Relaxed structures: Ibam Ba2ZnBi2(010) on R-3 MgPdF6(01-12)

1 cell of Ba2ZnBi2(010) on 2 of MgPdF6(01-12), with [100] along [20-2-1]; the film is strained by +4.5% and −4.8% in the plane and +0.2% along its normal. The learned potential PET-MAD placed the film on the substrate, for up to three pairs of terminations. DFT then relaxed up to 6 Å on each side of the interface, with the rest of the substrate held and the rest of the film rigid, and the same atoms of each slab alone.

The interface (16 Ba, 16 Bi, 72 F, 12 Mg, 12 Pd and 8 Zn atoms), relaxed in r2SCAN+rVV10:
136
Lattice="4.859 5.3086 0 -4.859 5.3086 0 0 0 64" pbc="T T F"
F -0.687 2.333 7.364
F -0.687 7.641 7.364
F 1.552 3.158 8.549
F -3.981 5.818 8.546
F 0.878 5.818 8.546
F 1.552 8.466 8.549
Pd 0.008 2.142 9.08
Pd 0.008 7.451 9.08
Mg -2.509 4.762 9.298
Mg 2.35 4.762 9.298
F -0.835 3.791 9.597
F -1.536 6.431 9.588
F 3.323 6.431 9.588
F -0.835 9.099 9.597
F 0.721 1.931 10.899
F 0.721 7.239 10.899
F -3.229 4.591 11.066
F 1.63 4.591 11.066
F -1.618 2.742 12.226
F -0.9 5.355 12.202
F 3.959 5.355 12.202
F -1.618 8.05 12.226
Mg 0.004 1.725 12.744
Mg 0.004 7.033 12.744
Pd -2.438 4.377 12.797
Pd 2.421 4.377 12.797
F 0.874 3.404 13.336
F -3.25 6.023 13.322
F 1.609 6.023 13.322
F 0.873 8.713 13.336
F -1.694 4.155 14.543
F 3.165 4.155 14.543
F -0.736 1.514 14.607
F -0.736 6.822 14.607
F 1.556 2.265 15.813
F -4.039 4.954 15.827
F 0.82 4.954 15.827
F 1.556 7.573 15.813
Pd 0 1.292 16.361
Mg -2.429 3.946 16.361
Mg 2.429 3.946 16.361
Pd 0 6.6 16.361
F -0.82 2.938 16.895
F -1.556 5.628 16.909
F 3.303 5.628 16.909
F -0.82 8.247 16.895
F 0.736 1.07 18.115
F 0.736 6.378 18.115
F -3.165 3.737 18.179
F 1.694 3.737 18.179
F -1.609 1.869 19.399
F -0.874 4.488 19.385
F 3.986 4.488 19.385
F -1.609 7.178 19.399
Mg 0 0.861 19.933
Pd -2.429 3.515 19.933
Pd 2.429 3.515 19.933
Mg 0 6.17 19.933
F 0.873 2.543 20.481
F -3.25 5.162 20.467
F 1.609 5.162 20.467
F 0.874 7.851 20.481
F -1.694 3.293 21.688
F -1.694 8.602 21.688
F -0.736 5.961 21.752
F 4.123 5.961 21.752
F 0.82 4.093 22.972
F -3.303 6.712 22.958
F 1.556 6.712 22.958
F 0.82 9.402 22.972
Pd 0.013 0.43 23.481
Mg -2.454 3.08 23.547
Mg 2.427 3.1 23.549
Pd -0.008 5.74 23.497
F -0.826 2.073 23.933
F -1.552 4.756 24.093
F 3.324 4.793 24.056
F -0.834 7.375 24.087
F -4.047 5.57 25.209
F 0.719 5.564 25.243
F 2.046 3.179 25.543
F 1.919 8.239 25.544
F -0.236 2.685 26.214
Mg 0.585 4.306 26.748
Mg -3.43 4.527 26.782
Pd 3.054 7.071 26.82
F -0.462 9.119 26.791
Pd -1.759 7.644 27.028
F -1.346 4.707 27.117
F 1.653 5.834 27.523
F -3.141 6.372 27.467
F -0.666 1.001 28.19
F 0.871 3.8 28.679
F -3.652 4.098 28.722
F -0.911 7.102 28.759
Ba 3.404 4.358 29.326
Ba -1.367 4.585 29.605
F 2.657 7.42 30.148
Bi 1.01 1.494 31.51
Bi 1.103 7.241 31.593
Zn -3.696 4.418 32.821
Zn 3.579 6.699 32.934
Bi -1.339 4.004 34.524
Bi 3.818 4.385 34.683
Ba 1.436 1.75 35.066
Ba 1.062 6.739 35.104
Ba -1.438 3.999 38.305
Ba 3.885 4.402 38.303
Bi 1.373 1.807 38.634
Bi 1.074 6.595 38.632
Zn -1.202 6.852 40.226
Zn 1.228 4.196 40.291
Bi 3.505 3.938 41.885
Bi -1.054 4.458 41.885
Ba 0.992 1.341 42.213
Ba 1.46 7.056 42.214
Ba 3.42 3.999 45.512
Ba -0.974 4.402 45.51
Bi 1.074 1.286 45.839
Bi 1.373 7.115 45.841
Zn -1.202 1.543 47.433
Zn -3.631 4.196 47.498
Bi -1.354 3.938 49.092
Bi 3.805 4.458 49.092
Ba 1.46 1.747 49.421
Ba 0.991 6.65 49.42
Ba -1.438 3.999 52.719
Ba 3.885 4.402 52.717
Bi 1.351 1.819 53.077
Bi 1.099 6.582 53.075
Zn -1.2 6.861 54.615
Zn 1.23 4.203 54.727
Bi 3.53 3.927 56.324
Bi -1.076 4.479 56.32
Ba 1.031 1.405 56.593
Ba 1.424 6.995 56.595

The strained slab of Ibam Ba2ZnBi2(010) alone (16 Ba, 16 Bi and 8 Zn atoms), relaxed in r2SCAN+rVV10:
40
Lattice="4.859 5.3086 0 -4.859 5.3086 0 0 0 40.32" pbc="T T F"
Ba 3.561 4.17 7.487
Ba -0.89 4.494 7.489
Bi 1.203 1.402 7.704
Bi 1.468 7.261 7.702
Zn -1.094 1.678 9.281
Zn -3.523 4.332 9.41
Bi -1.224 4.057 10.98
Bi 3.895 4.606 10.979
Ba 1.566 1.86 11.286
Ba 1.105 6.804 11.286
Ba -1.324 4.127 14.602
Ba 4 4.53 14.6
Bi 1.487 1.934 14.931
Bi 1.189 6.723 14.929
Zn -1.087 6.98 16.524
Zn 1.343 4.324 16.588
Bi 3.62 4.066 18.182
Bi -0.94 4.586 18.182
Ba 1.106 1.469 18.51
Ba 1.575 7.184 18.511
Ba 3.535 4.127 21.809
Ba -0.859 4.53 21.807
Bi 1.189 1.414 22.137
Bi 1.487 7.243 22.138
Zn -1.087 1.671 23.731
Zn -3.516 4.324 23.795
Bi -1.239 4.066 25.389
Bi 3.919 4.586 25.389
Ba 1.575 1.875 25.718
Ba 1.106 6.778 25.717
Ba -1.324 4.127 29.016
Ba 4 4.53 29.014
Bi 1.466 1.947 29.374
Bi 1.214 6.71 29.372
Zn -1.085 6.989 30.912
Zn 1.344 4.331 31.024
Bi 3.645 4.055 32.621
Bi -0.961 4.607 32.617
Ba 1.146 1.533 32.89
Ba 1.539 7.123 32.892
